Relaxed crystal structures

AgLaS (P4/nmm), relaxed in r2SCAN:
{"group": "P4/nmm", "origin": 2, "cell": {"a": 4.067, "c": 8.851}, "sites": [["Ag", "2a", 0.75, 0.25, 0], ["La", "2c", 0.25, 0.25, 0.3048], ["S", "2c", 0.25, 0.25, 0.636]]}
